Relaxed structures from a DFT study of SiCl3N(C(CH3)(NCH(CH3)2))(CH(CH3)2) adsorbed on Co/Si-terminated CoSi(100)

They can include metastable forms and reference structures, such as a clean host or a free molecule. Learned potentials proposed many of the starting structures, and made any amorphous part.

A slab (C8Cl3Co64H17N2Si65), relaxed in rev-vdW-DF2 with the first 64 atoms held:
159
Lattice="12.4992 0 0 0 12.4992 0 0 0 27.5" pbc="T T F"
Co 0 2.219 6
Co 6.25 2.219 6
Co 3.125 5.344 6
Co 9.374 5.344 6
Co 0 8.469 6
Co 6.25 8.469 6
Co 3.125 11.594 6
Co 9.374 11.594 6
Si 0.983 0 6.055
Si 7.232 0 6.055
Si 4.107 3.125 6.055
Si 10.357 3.125 6.055
Si 0.983 6.25 6.055
Si 7.232 6.25 6.055
Si 4.107 9.374 6.055
Si 10.357 9.374 6.055
Si 4.687 0.58 6.874
Si 10.937 0.58 6.874
Co 2.468 1.562 6.929
Co 8.718 1.562 6.929
Si 1.562 3.704 6.874
Si 7.812 3.704 6.874
Co 5.593 4.687 6.929
Co 11.842 4.687 6.929
Si 4.687 6.829 6.874
Si 10.937 6.829 6.874
Co 2.468 7.812 6.929
Co 8.718 7.812 6.929
Si 1.562 9.954 6.874
Si 7.812 9.954 6.874
Co 5.593 10.937 6.929
Co 11.842 10.937 6.929
Co 4.687 2.468 8.21
Co 10.937 2.468 8.21
Co 1.562 5.593 8.21
Co 7.812 5.593 8.21
Co 4.687 8.718 8.21
Co 10.937 8.718 8.21
Co 1.562 11.842 8.21
Co 7.812 11.842 8.21
Si 0.58 1.562 8.264
Si 6.829 1.562 8.264
Si 3.704 4.687 8.264
Si 9.954 4.687 8.264
Si 0.58 7.812 8.264
Si 6.829 7.812 8.264
Si 3.704 10.937 8.264
Si 9.954 10.937 8.264
Co 5.344 0 9.138
Co 11.594 0 9.138
Si 3.125 0.983 9.084
Si 9.374 0.983 9.084
Co 2.219 3.125 9.138
Co 8.469 3.125 9.138
Si 0 4.107 9.084
Si 6.25 4.107 9.084
Co 5.344 6.25 9.138
Co 11.594 6.25 9.138
Si 3.125 7.232 9.084
Si 9.374 7.232 9.084
Co 2.219 9.374 9.138
Co 8.469 9.374 9.138
Si 0 10.357 9.084
Si 6.25 10.357 9.084
Co 0.011 2.219 10.428
Co 6.262 2.218 10.427
Co 3.141 5.343 10.427
Co 9.392 5.35 10.433
Co 0.017 8.461 10.426
Co 6.269 8.463 10.426
Co 3.132 11.59 10.423
Co 9.384 11.588 10.428
Si 0.98 0.001 10.49
Si 7.234 0.002 10.487
Si 4.109 3.123 10.493
Si 10.357 3.125 10.497
Si 0.989 6.248 10.491
Si 7.238 6.25 10.493
Si 4.111 9.37 10.481
Si 10.361 9.372 10.482
Si 4.687 0.575 11.299
Si 10.938 0.569 11.304
Co 2.481 1.535 11.314
Co 8.732 1.537 11.316
Si 1.574 3.693 11.302
Si 7.82 3.695 11.307
Co 5.614 4.66 11.315
Co 11.857 4.667 11.325
Si 4.704 6.817 11.299
Si 10.961 6.82 11.308
Co 2.488 7.796 11.322
Co 8.731 7.81 11.334
Si 1.571 9.945 11.306
Si 7.823 9.945 11.32
Co 5.602 10.918 11.286
Co 11.855 10.911 11.301
Co 4.731 2.486 12.611
Co 10.98 2.481 12.617
Co 1.613 5.61 12.608
Co 7.858 5.614 12.614
Co 4.74 8.74 12.599
Co 10.989 8.74 12.603
Co 1.596 11.859 12.608
Co 7.844 11.857 12.606
Si 6.856 1.541 12.849
Si 3.737 4.662 12.841
Si 0.609 7.79 12.829
Si 6.851 7.789 12.83
Si 3.721 10.924 12.803
Si 9.964 10.904 12.813
Si 0.605 1.53 12.851
Si 9.986 4.661 12.85
Co 2.213 3.069 13.409
Co 8.46 3.071 13.416
Co 5.34 6.197 13.412
Co 11.596 6.19 13.448
Si 9.48 7.175 13.439
Co 2.222 9.311 13.44
Si 0.081 10.313 13.446
Si 6.293 10.338 13.424
Co 11.57 12.435 13.414
Co 5.321 12.453 13.408
Si 3.214 0.942 13.481
Si 9.46 0.936 13.48
Si 0.106 4.05 13.462
Si 6.348 4.067 13.481
Si 3.233 7.178 13.455
Co 8.457 9.291 13.509
H 2.382 9.243 15.294
H 11.615 6.37 15.447
Cl 8.353 9.716 15.856
H 3.42 10.634 15.869
H 0.684 7.065 16.024
H 10.784 11.096 15.997
C 2.72 9.849 16.183
C 12.329 6.445 16.312
H 1.079 11.222 16.257
H 0.173 5.425 16.54
Cl 8.424 6.567 16.757
H 3.245 9.111 16.812
C 1.486 10.404 16.886
N 0.541 9.303 17.025
C 11.101 10.849 17.024
C 11.778 9.498 17.076
Si 9.223 8.393 17.222
N 10.944 8.357 17.208
H 11.797 11.63 17.349
C 11.577 7.026 17.509
H 10.732 6.351 17.707
H 10.219 10.903 17.677
H 2.638 11.75 18.152
C 1.871 10.968 18.258
H 0.87 7.554 18.648
C 12.415 7.038 18.791
H 1.003 11.403 18.774
H 2.276 10.166 18.894
Cl 8.466 8.967 19.047
H 0.112 5.997 19.091
H 11.863 7.528 19.607

A slab (C8Cl3Co64H17N2Si65), relaxed in rev-vdW-DF2 with the first 64 atoms held:
159
Lattice="12.4992 0 0 0 12.4992 0 0 0 27.5" pbc="T T F"
Co 0 2.219 6
Co 6.25 2.219 6
Co 3.125 5.344 6
Co 9.374 5.344 6
Co 0 8.469 6
Co 6.25 8.469 6
Co 3.125 11.594 6
Co 9.374 11.594 6
Si 0.983 0 6.055
Si 7.232 0 6.055
Si 4.107 3.125 6.055
Si 10.357 3.125 6.055
Si 0.983 6.25 6.055
Si 7.232 6.25 6.055
Si 4.107 9.374 6.055
Si 10.357 9.374 6.055
Si 4.687 0.58 6.874
Si 10.937 0.58 6.874
Co 2.468 1.562 6.929
Co 8.718 1.562 6.929
Si 1.562 3.704 6.874
Si 7.812 3.704 6.874
Co 5.593 4.687 6.929
Co 11.842 4.687 6.929
Si 4.687 6.829 6.874
Si 10.937 6.829 6.874
Co 2.468 7.812 6.929
Co 8.718 7.812 6.929
Si 1.562 9.954 6.874
Si 7.812 9.954 6.874
Co 5.593 10.937 6.929
Co 11.842 10.937 6.929
Co 4.687 2.468 8.21
Co 10.937 2.468 8.21
Co 1.562 5.593 8.21
Co 7.812 5.593 8.21
Co 4.687 8.718 8.21
Co 10.937 8.718 8.21
Co 1.562 11.842 8.21
Co 7.812 11.842 8.21
Si 0.58 1.562 8.264
Si 6.829 1.562 8.264
Si 3.704 4.687 8.264
Si 9.954 4.687 8.264
Si 0.58 7.812 8.264
Si 6.829 7.812 8.264
Si 3.704 10.937 8.264
Si 9.954 10.937 8.264
Co 5.344 0 9.138
Co 11.594 0 9.138
Si 3.125 0.983 9.084
Si 9.374 0.983 9.084
Co 2.219 3.125 9.138
Co 8.469 3.125 9.138
Si 0 4.107 9.084
Si 6.25 4.107 9.084
Co 5.344 6.25 9.138
Co 11.594 6.25 9.138
Si 3.125 7.232 9.084
Si 9.374 7.232 9.084
Co 2.219 9.374 9.138
Co 8.469 9.374 9.138
Si 0 10.357 9.084
Si 6.25 10.357 9.084
Co 0.014 2.215 10.425
Co 6.264 2.223 10.434
Co 3.14 5.341 10.431
Co 9.389 5.333 10.424
Co 0.01 8.464 10.425
Co 6.262 8.468 10.428
Co 3.139 11.592 10.429
Co 9.389 11.591 10.424
Si 7.235 0 10.488
Si 4.111 3.128 10.494
Si 10.362 3.121 10.489
Si 0.982 6.245 10.489
Si 7.236 6.245 10.483
Si 4.11 9.377 10.486
Si 10.359 9.37 10.491
Si 0.985 12.498 10.49
Si 4.699 0.574 11.318
Si 10.952 0.567 11.296
Co 2.483 1.543 11.307
Co 8.732 1.541 11.32
Si 1.567 3.696 11.304
Si 7.832 3.692 11.312
Co 5.6 4.687 11.338
Co 11.862 4.658 11.312
Si 4.697 6.822 11.321
Si 10.944 6.814 11.3
Co 2.476 7.792 11.297
Co 8.737 7.779 11.301
Si 1.563 9.947 11.301
Si 7.829 9.942 11.294
Co 5.605 10.924 11.328
Co 11.86 10.907 11.312
Co 4.726 2.491 12.619
Co 10.985 2.481 12.605
Co 1.606 5.617 12.613
Co 7.86 5.606 12.6
Co 4.72 8.734 12.604
Co 10.978 8.73 12.611
Co 1.606 11.867 12.611
Co 7.862 11.853 12.604
Si 0.607 1.549 12.845
Si 6.845 1.523 12.822
Si 3.726 4.671 12.841
Si 9.978 4.654 12.837
Si 0.599 7.797 12.84
Si 6.851 7.772 12.803
Si 3.721 10.913 12.826
Si 9.986 10.903 12.848
Si 9.484 0.911 13.443
Co 2.206 3.083 13.418
Si 6.343 4.053 13.448
Co 11.58 6.192 13.408
Si 3.176 7.212 13.436
Co 2.201 9.331 13.415
Co 8.459 9.305 13.399
Si 6.357 10.278 13.443
Co 11.592 12.442 13.403
Si 3.197 0.957 13.456
Co 8.457 3.047 13.452
Si 0.093 4.069 13.48
Co 5.34 6.18 13.512
Si 9.468 7.178 13.457
Si 0.094 10.318 13.479
Co 5.336 12.417 13.463
H 5.86 0.255 15.204
H 8.735 3.485 15.363
Cl 5.35 6.762 15.842
H 4.055 4.232 15.958
H 4.616 11.62 15.975
H 8.15 1.909 16.086
C 5.392 12.374 16.161
H 3.983 1.472 16.339
C 8.729 2.819 16.269
H 9.779 2.558 16.468
H 6.234 11.905 16.695
Cl 8.472 6.813 16.846
C 4.848 1.083 16.916
N 5.921 2.059 17.018
C 4.311 3.945 16.991
C 5.684 3.316 17.05
N 6.796 4.194 17.156
Si 6.673 5.912 17.219
H 3.554 3.23 17.332
C 8.154 3.613 17.443
H 8.809 4.484 17.58
H 4.228 4.836 17.628
H 3.599 12.388 18.243
C 4.374 0.666 18.313
H 7.677 1.873 18.679
C 8.199 2.832 18.76
H 5.219 0.266 18.894
H 3.959 1.522 18.865
H 9.251 2.645 19.022
Cl 6.01 6.586 19.048
H 7.745 3.419 19.572

A slab (C8Cl3Co64H17N2Si65), relaxed in rev-vdW-DF2 with the first 64 atoms held:
159
Lattice="12.4992 0 0 0 12.4992 0 0 0 27.5" pbc="T T F"
Co 0 2.219 6
Co 6.25 2.219 6
Co 3.125 5.344 6
Co 9.374 5.344 6
Co 0 8.469 6
Co 6.25 8.469 6
Co 3.125 11.594 6
Co 9.374 11.594 6
Si 0.983 0 6.055
Si 7.232 0 6.055
Si 4.107 3.125 6.055
Si 10.357 3.125 6.055
Si 0.983 6.25 6.055
Si 7.232 6.25 6.055
Si 4.107 9.374 6.055
Si 10.357 9.374 6.055
Si 4.687 0.58 6.874
Si 10.937 0.58 6.874
Co 2.468 1.562 6.929
Co 8.718 1.562 6.929
Si 1.562 3.704 6.874
Si 7.812 3.704 6.874
Co 5.593 4.687 6.929
Co 11.842 4.687 6.929
Si 4.687 6.829 6.874
Si 10.937 6.829 6.874
Co 2.468 7.812 6.929
Co 8.718 7.812 6.929
Si 1.562 9.954 6.874
Si 7.812 9.954 6.874
Co 5.593 10.937 6.929
Co 11.842 10.937 6.929
Co 4.687 2.468 8.21
Co 10.937 2.468 8.21
Co 1.562 5.593 8.21
Co 7.812 5.593 8.21
Co 4.687 8.718 8.21
Co 10.937 8.718 8.21
Co 1.562 11.842 8.21
Co 7.812 11.842 8.21
Si 0.58 1.562 8.264
Si 6.829 1.562 8.264
Si 3.704 4.687 8.264
Si 9.954 4.687 8.264
Si 0.58 7.812 8.264
Si 6.829 7.812 8.264
Si 3.704 10.937 8.264
Si 9.954 10.937 8.264
Co 5.344 0 9.138
Co 11.594 0 9.138
Si 3.125 0.983 9.084
Si 9.374 0.983 9.084
Co 2.219 3.125 9.138
Co 8.469 3.125 9.138
Si 0 4.107 9.084
Si 6.25 4.107 9.084
Co 5.344 6.25 9.138
Co 11.594 6.25 9.138
Si 3.125 7.232 9.084
Si 9.374 7.232 9.084
Co 2.219 9.374 9.138
Co 8.469 9.374 9.138
Si 0 10.357 9.084
Si 6.25 10.357 9.084
Co 0.017 2.214 10.429
Co 6.268 2.233 10.428
Co 3.143 5.339 10.431
Co 9.384 5.339 10.422
Co 6.253 8.45 10.429
Co 0.015 8.467 10.428
Co 3.139 11.6 10.429
Co 9.386 11.587 10.424
Si 0.987 -0.001 10.493
Si 4.114 3.14 10.495
Si 10.36 3.121 10.487
Si 0.988 6.247 10.488
Si 7.231 6.244 10.487
Si 4.106 9.369 10.488
Si 10.359 9.374 10.492
Si 7.235 12.498 10.488
Si 4.71 0.577 11.293
Si 10.941 0.565 11.303
Co 8.738 1.532 11.306
Co 2.486 1.555 11.337
Si 1.584 3.695 11.321
Si 7.83 3.702 11.293
Co 11.856 4.671 11.289
Si 4.688 6.804 11.347
Si 10.942 6.826 11.296
Co 2.483 7.784 11.311
Co 8.738 7.779 11.301
Si 1.568 9.945 11.306
Si 7.813 9.938 11.29
Co 5.606 10.908 11.299
Co 11.861 10.911 11.317
Co 5.589 4.706 11.363
Co 4.734 2.49 12.607
Co 10.982 2.493 12.607
Co 1.619 5.609 12.61
Co 7.855 5.618 12.613
Co 4.719 8.711 12.609
Co 10.982 8.74 12.611
Co 1.609 11.86 12.614
Co 7.86 11.855 12.604
Si 0.589 1.528 12.797
Si 6.872 1.543 12.841
Si 9.985 4.684 12.842
Si 6.821 7.739 12.767
Si 3.746 10.908 12.846
Si 9.977 10.907 12.845
Si 3.725 4.643 12.895
Si 0.612 7.804 12.853
Si 3.254 0.901 13.44
Co 8.481 3.078 13.386
Si 6.372 4.041 13.445
Si 0.053 4.093 13.415
Co 11.587 6.211 13.402
Co 2.216 9.331 13.418
Co 8.438 9.305 13.386
Si 6.339 10.311 13.442
Co 5.356 12.443 13.394
Co 11.578 12.445 13.416
Si 9.47 0.944 13.475
Co 2.189 3.019 13.503
Si 3.188 7.21 13.473
Si 9.472 7.194 13.462
Si 0.098 10.32 13.488
Co 5.312 6.093 13.752
H 6.545 7.899 15.032
H 5.705 2.581 15.487
N 5.429 6.362 15.813
Cl 1.904 2.776 15.88
C 6.251 7.603 16.046
H 8.072 6.441 16.208
H 4.494 8.891 16.191
H 6.054 9.725 16.237
H 6.857 3.701 16.284
Cl 1.667 6.144 16.401
C 6.123 2.897 16.452
C 5.517 8.831 16.593
C 7.574 7.269 16.736
H 8.234 8.148 16.676
N 4.259 4.531 16.799
H 6.657 2.036 16.882
C 4.894 5.816 16.864
Si 2.565 4.413 16.973
H 4.265 2.54 17.428
C 5.015 3.35 17.385
H 5.481 8.89 17.688
H 7.473 6.994 17.795
H 4.018 7.29 18.141
C 4.771 6.491 18.217
H 5.699 6.947 18.577
C 5.556 3.552 18.803
H 6.343 4.32 18.832
Cl 1.928 3.977 18.893
H 4.418 5.782 18.967
H 6.011 2.606 19.128
H 4.772 3.81 19.527

A slab (C8Cl3Co64H17N2Si65), relaxed in rev-vdW-DF2 with the first 64 atoms held:
159
Lattice="12.4992 0 0 0 12.4992 0 0 0 27.5" pbc="T T F"
Co 0 2.219 6
Co 6.25 2.219 6
Co 3.125 5.344 6
Co 9.374 5.344 6
Co 0 8.469 6
Co 6.25 8.469 6
Co 3.125 11.594 6
Co 9.374 11.594 6
Si 0.983 0 6.055
Si 7.232 0 6.055
Si 4.107 3.125 6.055
Si 10.357 3.125 6.055
Si 0.983 6.25 6.055
Si 7.232 6.25 6.055
Si 4.107 9.374 6.055
Si 10.357 9.374 6.055
Si 4.687 0.58 6.874
Si 10.937 0.58 6.874
Co 2.468 1.562 6.929
Co 8.718 1.562 6.929
Si 1.562 3.704 6.874
Si 7.812 3.704 6.874
Co 5.593 4.687 6.929
Co 11.842 4.687 6.929
Si 4.687 6.829 6.874
Si 10.937 6.829 6.874
Co 2.468 7.812 6.929
Co 8.718 7.812 6.929
Si 1.562 9.954 6.874
Si 7.812 9.954 6.874
Co 5.593 10.937 6.929
Co 11.842 10.937 6.929
Co 4.687 2.468 8.21
Co 10.937 2.468 8.21
Co 1.562 5.593 8.21
Co 7.812 5.593 8.21
Co 4.687 8.718 8.21
Co 10.937 8.718 8.21
Co 1.562 11.842 8.21
Co 7.812 11.842 8.21
Si 0.58 1.562 8.264
Si 6.829 1.562 8.264
Si 3.704 4.687 8.264
Si 9.954 4.687 8.264
Si 0.58 7.812 8.264
Si 6.829 7.812 8.264
Si 3.704 10.937 8.264
Si 9.954 10.937 8.264
Co 5.344 0 9.138
Co 11.594 0 9.138
Si 3.125 0.983 9.084
Si 9.374 0.983 9.084
Co 2.219 3.125 9.138
Co 8.469 3.125 9.138
Si 0 4.107 9.084
Si 6.25 4.107 9.084
Co 5.344 6.25 9.138
Co 11.594 6.25 9.138
Si 3.125 7.232 9.084
Si 9.374 7.232 9.084
Co 2.219 9.374 9.138
Co 8.469 9.374 9.138
Si 0 10.357 9.084
Si 6.25 10.357 9.084
Co 0.012 2.218 10.426
Co 6.255 2.203 10.43
Co 3.138 5.343 10.426
Co 9.385 5.338 10.425
Co 0.014 8.466 10.428
Co 6.272 8.481 10.424
Co 3.142 11.591 10.428
Co 9.387 11.588 10.425
Si 0.984 0.001 10.487
Si 4.107 3.122 10.488
Si 10.356 3.123 10.492
Si 7.234 6.248 10.491
Si 0.983 6.251 10.493
Si 4.117 9.38 10.486
Si 10.361 9.372 10.495
Si 7.234 12.495 10.49
Si 4.696 0.567 11.337
Si 10.948 0.569 11.299
Co 2.481 1.544 11.302
Co 8.734 1.526 11.311
Si 1.565 3.7 11.302
Si 7.811 3.688 11.294
Co 5.605 4.661 11.306
Co 11.857 4.662 11.314
Si 4.699 6.821 11.298
Si 10.942 6.818 11.305
Co 2.486 7.793 11.314
Co 8.737 7.782 11.309
Si 1.568 9.947 11.303
Si 7.833 9.948 11.302
Co 11.865 10.911 11.312
Co 5.604 10.956 11.354
Co 4.716 2.467 12.614
Co 10.982 2.487 12.608
Co 1.608 5.618 12.61
Co 7.859 5.607 12.607
Co 4.739 8.734 12.588
Co 10.989 8.737 12.614
Co 1.617 11.876 12.606
Co 7.854 11.862 12.619
Si 6.806 1.481 12.806
Si 0.61 1.557 12.85
Si 3.735 4.671 12.84
Si 9.978 4.66 12.848
Si 0.612 7.796 12.847
Si 6.868 7.788 12.846
Si 3.728 10.921 12.777
Si 9.99 10.919 12.847
Co 2.207 3.092 13.415
Co 8.446 3.054 13.381
Si 6.339 4.061 13.45
Co 5.341 6.197 13.403
Co 11.583 6.198 13.411
Co 2.222 9.331 13.416
Co 8.475 9.321 13.405
Co 11.597 12.448 13.407
Si 9.485 0.933 13.455
Si 3.176 0.978 13.462
Si 0.095 4.076 13.479
Si 3.228 7.19 13.463
Si 9.472 7.194 13.478
Si 0.105 10.328 13.478
Si 6.368 10.28 13.461
Co 5.268 12.334 13.734
H 3.185 9.918 15.211
H 7.704 1.283 15.504
H 6.124 2.091 15.458
H 4.799 9.36 15.708
H 2.372 12.148 15.671
N 5.207 12.153 15.786
H 8.549 11.594 16.009
C 6.79 1.491 16.09
C 3.914 9.91 16.051
H 6.789 9.79 16.439
C 6.103 0.248 16.532
C 4.2 11.32 16.544
C 2.897 12.12 16.638
H 3.448 9.341 16.871
H 3.075 0.65 16.977
H 7.106 2.08 16.963
C 8.773 11.599 17.089
H 9.576 10.866 17.255
H 9.15 0.093 17.37
H 2.228 11.627 17.361
C 7.034 9.826 17.512
H 4.603 11.223 17.561
H 7.828 9.085 17.687
N 6.471 12.27 17.834
C 7.541 11.209 17.904
H 6.151 9.531 18.095
Cl 4.743 2.057 18.901
H 7.829 11.175 18.971
Si 6.137 0.611 19.278
Cl 7.802 1.493 20.098
Cl 5.411 11.807 20.687
